Relaxed surfaces of ZnSb2Ca2 (I-42d)

Miller indices refer to the conventional cell with roughly a = 6.5 Å, c = 13.0 Å. A slab's termination, or an adsorbate's site, needn't be the most stable one. Unless it was free, the lattice is the bulk crystal's, which may come from another functional.

A (001) slab (16 Ca, 16 Sb and 8 Zn atoms), relaxed in r2SCAN+rVV10:
40
Lattice="9.3169 0 0 0 9.3169 0 0 0 27.7889" pbc="T T F"
Zn 6.988 6.988 8.293
Sb 4.546 2.049 9.031
Sb 0.113 2.61 9.031
Sb 0.044 6.91 9
Sb 4.615 7.065 9
Ca 2.076 0.115 9.077
Ca 2.583 4.544 9.077
Ca 7.291 0.475 9.302
Ca 6.684 4.184 9.302
Zn 0 4.713 10.702
Zn 4.659 9.263 10.702
Ca 0.252 2.094 12.238
Ca 4.406 2.565 12.238
Sb 2.192 4.819 12.274
Ca 4.902 6.706 12.305
Ca 9.073 7.269 12.305
Sb 2.466 9.156 12.274
Sb 6.814 0.099 12.37
Sb 7.162 4.559 12.37
Zn 6.988 2.329 13.894
Zn 2.329 6.988 13.894
Sb 9.218 2.155 15.419
Sb 4.758 2.503 15.419
Ca 2.611 0.244 15.484
Ca 2.048 4.415 15.484
Sb 4.498 6.85 15.515
Sb 0.161 7.125 15.515
Ca 7.223 4.91 15.551
Ca 6.752 9.065 15.551
Zn 0.054 0 17.087
Zn 4.604 4.658 17.087
Ca 5.133 2.026 18.487
Ca 8.842 2.633 18.487
Ca 9.202 6.734 18.712
Ca 4.773 7.241 18.712
Sb 2.407 4.702 18.789
Sb 6.707 4.771 18.758
Sb 7.268 9.204 18.758
Sb 2.252 9.273 18.789
Zn 2.329 2.329 19.495

A (001) slab (8 Ca, 8 Sb and 4 Zn atoms), relaxed in r2SCAN+rVV10 with the first 10 atoms held:
20
Lattice="6.5881 0 0 0 6.5881 0 0 0 26.1928" pbc="T T F"
Ca 1.647 1.276 10.702
Sb 4.941 1.86 10.702
Sb 1.647 4.728 10.702
Ca 4.941 5.312 10.702
Zn 3.294 3.294 12.298
Sb 1.86 1.647 13.894
Ca 5.312 1.647 13.894
Ca 1.276 4.941 13.894
Sb 4.728 4.941 13.894
Zn 3.294 0 15.491
Ca 4.72 1.558 7.491
Sb 1.48 1.676 7.522
Sb 5.108 4.913 7.522
Ca 1.868 5.03 7.491
Zn 0 3.294 9.076
Ca 1.648 2.033 16.99
Ca 4.941 4.555 16.99
Sb 4.872 1.436 17.241
Sb 1.716 5.152 17.241
Zn 0 0 18.552

A (110) slab (12 Ca, 12 Sb and 6 Zn atoms), relaxed in r2SCAN+rVV10:
30
Lattice="7.9033 0 0 -2.4116 7.5264 0 0 0 27.1911" pbc="T T F"
Zn 2.589 0.867 7.277
Sb 3.945 2.918 7.433
Sb -1.344 6.463 7.626
Ca 6.433 1.052 7.846
Ca 1.443 4.728 8.223
Ca 5.299 4.393 9.852
Zn -2.185 7.39 10.044
Sb 3.064 6.648 10.061
Sb 0.156 2.616 10.166
Ca 3.048 1.077 10.349
Ca 1.816 4.82 12.244
Sb -0.984 6.367 12.228
Zn -1.013 3.655 12.367
Sb 4.316 2.827 12.629
Ca 6.674 0.603 12.687
Ca 2.722 0.603 14.505
Sb 0.364 2.827 14.562
Zn 2.938 3.655 14.825
Ca 5.768 4.82 14.947
Sb 2.967 6.367 14.963
Ca 7 1.077 16.842
Sb 4.108 2.616 17.025
Sb -0.888 6.648 17.13
Zn 1.767 7.39 17.147
Ca 1.347 4.393 17.339
Ca 5.395 4.728 18.968
Ca 2.481 1.052 19.346
Sb 2.608 6.463 19.565
Sb -0.007 2.918 19.758
Zn 6.541 0.867 19.915

A (100) slab (16 Ca, 16 Sb and 8 Zn atoms), relaxed in r2SCAN+rVV10:
40
Lattice="6.5881 0 0 0 12.7689 0 0 0 28.1962" pbc="T T F"
Zn 3.245 3.265 7.992
Sb 1.645 1.574 8.743
Ca 4.86 8.114 8.84
Sb 4.728 4.959 9.017
Sb 5.181 11.138 9.124
Ca 1.952 11.209 9.151
Sb 1.621 7.978 9.304
Ca 1.167 4.841 9.422
Ca 5.118 1.406 9.511
Zn 3.272 6.434 10.828
Zn 6.587 9.569 10.791
Ca 1.735 1.621 12.014
Sb 4.955 7.953 12.264
Sb 1.446 11.204 12.424
Ca 4.581 11.16 12.368
Sb 1.864 4.808 12.52
Ca 5.287 4.808 12.535
Sb 4.981 1.623 12.636
Ca 1.645 8.013 12.814
Zn 0.014 0.028 14.053
Zn 3.308 3.164 14.144
Ca 4.939 7.948 15.382
Sb 1.687 1.57 15.56
Ca 1.993 11.153 15.661
Sb 5.158 11.153 15.676
Ca 1.287 4.801 15.828
Sb 4.74 4.757 15.772
Sb 1.661 8.008 15.932
Ca 5.029 1.571 16.183
Zn 3.293 6.392 17.406
Zn 6.566 9.527 17.369
Ca 1.824 1.786 18.686
Ca 4.461 11.12 18.774
Sb 4.915 7.983 18.892
Ca 5.246 4.752 19.045
Sb 1.887 4.824 19.072
Sb 1.434 11.002 19.179
Ca 1.566 7.847 19.356
Sb 4.939 1.618 19.454
Zn 6.539 12.696 20.204

A (101) slab (24 Ca, 24 Sb and 12 Zn atoms), relaxed in r2SCAN+rVV10:
60
Lattice="6.5881 0 0 0 14.3683 0 0 0 32.5842" pbc="T T F"
Sb 1.329 10.821 7.425
Ca 4.578 10.912 7.606
Ca 1.723 13.675 8.653
Ca 4.816 6.586 8.842
Sb 1.569 6.294 8.91
Sb 4.989 13.555 9.166
Zn 0.077 11.456 9.689
Zn 2.916 4.249 9.784
Ca 2.03 9.264 10.215
Sb 1.888 1.968 10.403
Sb 5.188 9.224 10.397
Ca 5.311 1.973 10.578
Zn 0.123 7.048 11.099
Zn 3.317 14.178 11.196
Sb 4.92 4.945 11.581
Sb 1.683 12.114 11.771
Ca 4.977 11.865 12.217
Ca 1.56 4.679 12.331
Sb 1.465 7.698 13.33
Ca 4.604 7.706 13.288
Ca 1.317 0.443 13.402
Sb 4.763 0.471 13.413
Ca 4.927 3.487 14.467
Ca 1.679 10.681 14.513
Sb 1.662 3.196 15.027
Sb 4.963 10.411 15.017
Zn 0.021 8.336 15.536
Zn 3.314 1.13 15.589
Sb 5.179 6.151 16.223
Ca 2.045 6.167 16.267
Ca 5.339 13.324 16.318
Sb 1.885 13.339 16.362
Zn 0.02 3.992 16.995
Zn 3.315 11.155 17.048
Sb 4.956 1.926 17.558
Sb 1.669 9.079 17.567
Ca 1.633 1.635 18.117
Ca 4.973 8.81 18.072
Sb 1.469 4.651 19.172
Ca 4.611 4.68 19.182
Ca 1.31 11.784 19.296
Sb 4.76 11.793 19.254
Ca 4.855 0.443 20.253
Ca 1.683 7.626 20.367
Sb 4.977 7.376 20.813
Sb 1.626 0.177 21.003
Zn 0.023 5.312 21.388
Zn 3.417 12.443 21.485
Ca 2.017 3.149 22.006
Sb 5.182 3.154 22.181
Sb 1.894 10.267 22.187
Ca 5.324 10.226 22.369
Zn 6.21 0.873 22.8
Zn 3.371 8.035 22.895
Sb 1.695 5.935 23.418
Ca 1.522 12.905 23.743
Sb 4.863 13.196 23.674
Ca 5.017 5.816 23.931
Ca 1.284 8.579 24.978
Sb 4.623 8.669 25.159
